Relaxed surfaces of Sc3ZrN4 (Cmmm)

Miller indices refer to the conventional cell with roughly a = 6.4 Å, b = 9.1 Å, c = 3.2 Å. A slab's termination, or an adsorbate's site, needn't be the most stable one. Unless it was free, the lattice is the bulk crystal's, which may come from another functional.

A (010) slab with N2ScZr beyond the crystal's formula (N10Sc7Zr3), relaxed in r2SCAN:
20
Lattice="3.1965 0 0 0 6.3903 0 0 0 24.0288" pbc="T T F"
N 1.598 1.618 7.517
N 1.598 4.772 7.517
Sc 0 0 7.599
Zr 0 3.195 7.616
N 0 0 9.736
N 0 3.195 9.705
Sc 1.598 1.581 9.797
Sc 1.598 4.809 9.797
Zr 0 0 12.014
N 1.598 1.607 12.014
Sc 0 3.195 12.014
N 1.598 4.783 12.014
Sc 1.598 1.581 14.232
Sc 1.598 4.809 14.232
N 0 0 14.293
N 0 3.195 14.324
Sc 0 0 16.429
Zr 0 3.195 16.413
N 1.598 1.618 16.512
N 1.598 4.772 16.512

A (010) slab with N2Sc2 beyond the crystal's formula (N10Sc8Zr2), relaxed in r2SCAN:
20
Lattice="3.1965 0 0 0 6.3903 0 0 0 24.0498" pbc="T T F"
N 0 0 7.539
Sc 1.598 1.575 7.565
N 0 3.195 7.561
Sc 1.598 4.815 7.565
N 1.598 1.603 9.743
N 1.598 4.788 9.743
Sc 0 0 9.779
Zr 0 3.195 9.771
N 0 0 12.032
Sc 1.598 1.598 12.025
N 0 3.195 12.018
Sc 1.598 4.793 12.025
Zr 0 0 14.279
N 1.598 1.592 14.307
Sc 0 3.195 14.271
N 1.598 4.798 14.307
N 0 0 16.488
Sc 1.598 1.62 16.485
N 0 3.195 16.51
Sc 1.598 4.771 16.485

A (010) slab with N2Sc4 beyond the crystal's formula (N18Sc16Zr4), relaxed in r2SCAN:
38
Lattice="3.1965 0 0 0 12.7805 0 0 0 24.0498" pbc="T T F"
N 0 -0.001 7.546
N 0 3.201 7.521
Sc 1.598 4.613 7.532
Sc 1.598 8.169 7.546
N 0 9.581 7.533
Sc 1.598 1.52 7.594
Sc 1.598 11.251 7.605
N 1.598 1.593 9.749
N 1.598 4.789 9.696
N 1.598 7.99 9.71
Zr 0 3.191 9.803
Sc 0 6.393 9.826
Zr 0 9.588 9.82
N 1.598 11.187 9.76
Sc 0 12.777 9.815
N 0 0.002 12.04
Sc 1.598 1.598 12.025
N 0 3.193 12.01
Sc 1.598 4.794 12.012
N 0 6.387 12.001
Sc 1.598 7.988 12.025
N 0 9.588 12.049
Sc 1.598 11.182 12.038
Zr 0 0.004 14.247
Sc 0 3.199 14.235
Zr 0 6.388 14.23
Sc 0 9.582 14.224
N 1.598 1.602 14.301
N 1.598 4.788 14.29
N 1.598 7.986 14.34
N 1.598 11.186 14.354
Sc 1.598 4.725 16.445
Sc 1.598 1.675 16.456
N 0 3.196 16.504
N 0 6.394 16.517
Sc 1.598 7.806 16.504
Sc 1.598 11.362 16.518
N 0 12.774 16.529

A (010) slab with Sc2 beyond the crystal's formula (N12Sc11Zr3), relaxed in r2SCAN:
26
Lattice="3.1965 0 0 0 6.3903 0 0 0 28.5432" pbc="T T F"
N 0 3.195 7.494
Sc 1.598 1.703 7.553
Sc 1.598 4.687 7.553
N 1.598 1.586 9.728
N 1.598 4.804 9.728
Sc 0 0 9.824
Zr 0 3.195 9.777
N 0 0 12.02
Sc 1.598 1.61 12.012
N 0 3.195 12.02
Sc 1.598 4.78 12.012
Zr 0 0 14.272
N 1.598 1.584 14.272
Sc 0 3.195 14.272
N 1.598 4.806 14.272
N 0 0 16.523
Sc 1.598 1.61 16.531
N 0 3.195 16.524
Sc 1.598 4.78 16.531
Sc 0 0 18.719
N 1.598 1.586 18.816
Zr 0 3.195 18.767
N 1.598 4.804 18.816
Sc 1.598 1.703 20.99
N 0 3.195 21.049
Sc 1.598 4.687 20.99

A (010) slab with N2Sc2Zr2 beyond the crystal's formula (N18Sc14Zr6), relaxed in r2SCAN:
38
Lattice="3.1965 0 0 0 12.7805 0 0 0 24.0288" pbc="T T F"
N 1.598 1.599 7.505
N 1.598 4.785 7.52
N 1.598 8.012 7.494
Sc 0 0.142 7.557
Zr 0 3.238 7.626
Sc 0 6.341 7.612
Zr 0 9.442 7.583
N 0 0.001 9.706
N 0 3.201 9.709
N 0 6.382 9.749
N 0 9.579 9.694
Sc 1.598 1.579 9.803
Sc 1.598 4.817 9.816
Sc 1.598 7.973 9.813
Sc 1.598 11.187 9.824
N 1.598 1.61 12.005
Sc 0 3.195 12.014
N 1.598 4.78 12.023
Zr 0 6.393 12.021
N 1.598 7.997 12.035
Sc 0 9.585 12.014
N 1.598 11.174 11.994
Zr 0 12.778 12.008
Sc 1.598 1.573 14.212
Sc 1.598 4.811 14.226
Sc 1.598 7.984 14.204
Sc 1.598 11.198 14.216
N 0 0.008 14.28
N 0 3.189 14.319
N 0 6.389 14.323
N 0 9.592 14.335
Sc 0 0.049 16.416
Zr 0 3.152 16.403
Zr 0 9.729 16.445
N 1.598 1.605 16.508
N 1.598 4.791 16.524
Sc 0 6.249 16.472
N 1.598 11.159 16.535
